Relaxed structures: Fm-3m Pt(100) on I4/mcm BaTe2(100)

16 cells of Pt(100) on 2 of BaTe2(100), with [05-3] along [011]; the film is strained by +4.3% and −0.3% in the plane and −3.1% along its normal. The learned potential PET-MAD placed the film on the substrate, for up to three pairs of terminations. DFT then relaxed up to 6 Å on each side of the interface, with the rest of the substrate held and the rest of the film rigid, and the same atoms of each slab alone.

The interface (Ba28Pt96Te56), relaxed in r2SCAN+rVV10:
180
Lattice="7.2063 8.9406 0 -7.2063 8.9406 0 0 0 48" pbc="T T F"
Te -2.487 4.472 6.524
Te -4.718 8.947 6.527
Te 2.488 8.947 6.527
Te -2.487 13.412 6.524
Ba 0 2.237 7.679
Ba 0.005 6.707 7.676
Ba 0 11.177 7.679
Ba 0.005 15.647 7.676
Te 2.7 4.472 8.431
Te -2.697 8.939 8.434
Te 4.51 8.939 8.434
Te 2.7 13.412 8.431
Te -0.953 4.476 10.178
Te -6.254 8.94 10.178
Te 0.953 8.94 10.178
Te -0.953 13.417 10.178
Ba -3.604 6.705 11.15
Ba 3.602 6.705 11.15
Ba -3.605 11.175 11.149
Ba 3.601 11.175 11.149
Te 0.987 4.47 12.165
Te -0.987 8.941 12.165
Te 6.219 8.941 12.165
Te 0.987 13.411 12.165
Te -2.616 4.47 13.794
Te -4.59 8.941 13.794
Te 2.616 8.941 13.794
Te -2.616 13.411 13.794
Ba 0 2.235 14.781
Ba 0 6.705 14.781
Ba 0 11.176 14.781
Ba 0 15.646 14.781
Te 2.616 4.47 15.768
Te -2.616 8.941 15.768
Te 4.59 8.941 15.768
Te 2.616 13.411 15.768
Te -0.987 4.47 17.397
Te -6.219 8.941 17.397
Te 0.987 8.941 17.397
Te -0.987 13.411 17.397
Ba -3.603 6.705 18.384
Ba 3.603 6.705 18.384
Ba -3.603 11.176 18.384
Ba 3.603 11.176 18.384
Te 0.987 4.47 19.371
Te -0.987 8.941 19.371
Te 6.219 8.941 19.371
Te 0.987 13.411 19.371
Te -2.616 4.47 21
Te -4.59 8.941 21
Te 2.616 8.941 21
Te -2.616 13.411 21
Ba 0 2.235 21.987
Ba 0 6.705 21.987
Ba 0 11.176 21.987
Ba 0 15.646 21.987
Te 2.616 4.47 22.974
Te -2.616 8.941 22.974
Te 4.59 8.941 22.974
Te 2.616 13.411 22.974
Te -0.987 4.47 24.603
Te -6.219 8.941 24.603
Te 0.987 8.941 24.603
Te -0.987 13.411 24.603
Ba -3.605 11.17 25.546
Ba -3.569 6.677 25.566
Ba 3.576 6.732 25.564
Ba 3.6 11.179 25.619
Te 1.059 4.506 26.524
Te -1.053 8.907 26.532
Te 6.119 8.936 26.482
Te 1.084 13.433 26.484
Te -4.664 8.896 28.022
Te -2.54 13.428 28.013
Te 2.684 8.916 28.244
Te -2.677 4.485 28.253
Ba 0.023 2.239 29.02
Ba 0.015 11.179 29.019
Ba -0.029 15.657 29.058
Ba 0.006 6.704 29.236
Te -2.867 9.651 30.249
Te 2.849 3.841 30.27
Te 4.947 8.989 30.359
Te 2.252 13.451 30.356
Pt -4.827 10.442 31.844
Pt -5.235 6.571 31.919
Pt 5.232 6.937 31.924
Pt -6.994 8.734 31.912
Pt -2.381 12.015 31.863
Pt -0.215 13.718 31.92
Pt -1.512 2.038 31.974
Pt 0.635 3.754 31.96
Pt 2.833 5.645 31.997
Pt -2.834 7.869 31.997
Pt -0.65 9.761 31.963
Pt 1.504 11.473 31.974
Pt -3.158 4.181 32.105
Pt -1.045 5.871 32.118
Pt 1.04 7.645 32.112
Pt 3.152 9.336 32.104
Pt -4.957 8.45 33.82
Pt -2.252 14.009 33.83
Pt 0.515 1.718 33.88
Pt 2.738 3.418 33.893
Pt 5.407 8.984 33.932
Pt -2.743 10.093 33.893
Pt -0.517 11.793 33.886
Pt 1.798 13.47 33.934
Pt 0 15.698 33.877
Pt -1.301 3.89 33.986
Pt 0.924 5.637 34.006
Pt -3.186 6.196 33.977
Pt 3.18 7.322 33.976
Pt -0.926 7.878 34.008
Pt 1.298 9.622 33.984
Pt 3.602 11.228 33.998
Pt 0.712 3.658 35.848
Pt 2.954 5.351 35.841
Pt -5.208 6.493 35.827
Pt 5.207 7.023 35.827
Pt -2.957 8.163 35.841
Pt -6.963 8.705 35.81
Pt -4.726 10.383 35.823
Pt -2.484 12.07 35.824
Pt -0.244 13.749 35.811
Pt -1.54 1.979 35.854
Pt -3.382 4.236 35.861
Pt -1.125 5.902 35.862
Pt 1.124 7.611 35.862
Pt 3.381 9.278 35.861
Pt -0.713 9.854 35.851
Pt 1.539 11.533 35.855
Pt 0.45 1.728 37.727
Pt 2.702 3.404 37.727
Pt -1.352 3.963 37.727
Pt 0.9 5.639 37.727
Pt -3.153 6.198 37.727
Pt 3.152 7.315 37.727
Pt -0.901 7.874 37.727
Pt -4.955 8.433 37.727
Pt 5.404 8.992 37.727
Pt 1.351 9.551 37.727
Pt -2.703 10.11 37.727
Pt 3.603 11.227 37.727
Pt -0.451 11.786 37.727
Pt 1.801 13.462 37.727
Pt -2.252 14.021 37.727
Pt 0 15.697 37.727
Pt -1.577 2.008 39.627
Pt 0.675 3.684 39.627
Pt -3.378 4.243 39.627
Pt 2.927 5.36 39.627
Pt -1.126 5.919 39.627
Pt -5.18 6.478 39.627
Pt 5.179 7.037 39.627
Pt 1.126 7.596 39.627
Pt -2.928 8.154 39.627
Pt -6.981 8.713 39.627
Pt 3.378 9.272 39.627
Pt -0.676 9.831 39.627
Pt -4.729 10.389 39.627
Pt 1.576 11.507 39.627
Pt -2.477 12.066 39.627
Pt -0.225 13.742 39.627
Pt 0.449 1.73 41.48
Pt 2.701 3.406 41.48
Pt -1.353 3.965 41.48
Pt 0.899 5.641 41.48
Pt -3.154 6.2 41.48
Pt 3.151 7.317 41.48
Pt -0.902 7.876 41.48
Pt -4.956 8.435 41.48
Pt 5.403 8.994 41.48
Pt 1.35 9.553 41.48
Pt -2.704 10.111 41.48
Pt 3.601 11.229 41.48
Pt -0.452 11.788 41.48
Pt 1.8 13.464 41.48
Pt -2.254 14.023 41.48
Pt -0.002 15.699 41.48

The strained slab of Fm-3m Pt(100) alone (Pt96), relaxed in r2SCAN+rVV10:
96
Lattice="7.2063 8.9406 0 -7.2063 8.9406 0 0 0 23.04" pbc="T T F"
Pt -1.571 2.006 6.836
Pt 0.681 3.683 6.836
Pt -3.373 4.242 6.836
Pt 2.932 5.359 6.836
Pt -1.122 5.918 6.836
Pt -5.175 6.477 6.836
Pt 5.184 7.036 6.836
Pt 1.13 7.595 6.836
Pt -2.923 8.153 6.836
Pt -6.977 8.712 6.836
Pt 3.382 9.271 6.836
Pt -0.671 9.83 6.836
Pt -4.724 10.388 6.836
Pt 1.581 11.506 6.836
Pt -2.472 12.064 6.836
Pt -0.22 13.741 6.836
Pt 0.455 1.727 8.69
Pt 2.707 3.403 8.69
Pt -1.347 3.962 8.69
Pt 0.905 5.639 8.69
Pt -3.148 6.197 8.69
Pt 3.157 7.315 8.69
Pt -0.897 7.874 8.69
Pt -4.95 8.432 8.69
Pt 5.409 8.992 8.69
Pt 1.356 9.55 8.69
Pt -2.698 10.109 8.691
Pt 3.608 11.227 8.69
Pt -0.446 11.785 8.69
Pt 1.806 13.462 8.69
Pt -2.248 14.02 8.69
Pt 0.004 15.697 8.69
Pt -1.572 2.006 10.577
Pt 0.68 3.683 10.577
Pt -3.374 4.242 10.577
Pt 2.932 5.359 10.577
Pt -1.122 5.918 10.577
Pt -5.176 6.477 10.577
Pt 5.183 7.035 10.577
Pt 1.13 7.594 10.577
Pt -2.924 8.153 10.577
Pt -6.977 8.712 10.577
Pt 3.382 9.271 10.577
Pt -0.672 9.829 10.577
Pt -4.725 10.388 10.577
Pt 1.58 11.506 10.577
Pt -2.473 12.065 10.577
Pt -0.221 13.741 10.577
Pt 0.454 1.727 12.47
Pt 2.706 3.403 12.47
Pt -1.347 3.962 12.47
Pt 0.905 5.639 12.47
Pt -3.149 6.197 12.47
Pt 3.157 7.315 12.47
Pt -0.897 7.874 12.47
Pt -4.95 8.432 12.47
Pt 5.409 8.991 12.47
Pt 1.355 9.55 12.47
Pt -2.698 10.109 12.47
Pt 3.607 11.226 12.47
Pt -0.446 11.785 12.47
Pt 1.806 13.462 12.47
Pt -2.248 14.02 12.47
Pt 0.004 15.697 12.47
Pt -1.572 2.007 14.37
Pt 0.68 3.683 14.37
Pt -3.374 4.242 14.37
Pt 2.932 5.36 14.37
Pt -1.122 5.918 14.37
Pt -5.175 6.477 14.37
Pt 5.184 7.036 14.37
Pt 1.13 7.595 14.37
Pt -2.923 8.154 14.37
Pt -6.977 8.712 14.37
Pt 3.382 9.271 14.37
Pt -0.671 9.83 14.37
Pt -4.725 10.389 14.37
Pt 1.58 11.506 14.37
Pt -2.473 12.065 14.37
Pt -0.221 13.742 14.37
Pt 0.453 1.729 16.222
Pt 2.705 3.405 16.222
Pt -1.348 3.964 16.222
Pt 0.904 5.641 16.222
Pt -3.15 6.199 16.222
Pt 3.155 7.317 16.222
Pt -0.898 7.876 16.222
Pt -4.952 8.434 16.222
Pt 5.407 8.993 16.222
Pt 1.354 9.552 16.222
Pt -2.7 10.111 16.222
Pt 3.606 11.228 16.222
Pt -0.448 11.787 16.222
Pt 1.804 13.463 16.222
Pt -2.249 14.022 16.222
Pt 0.003 15.699 16.222
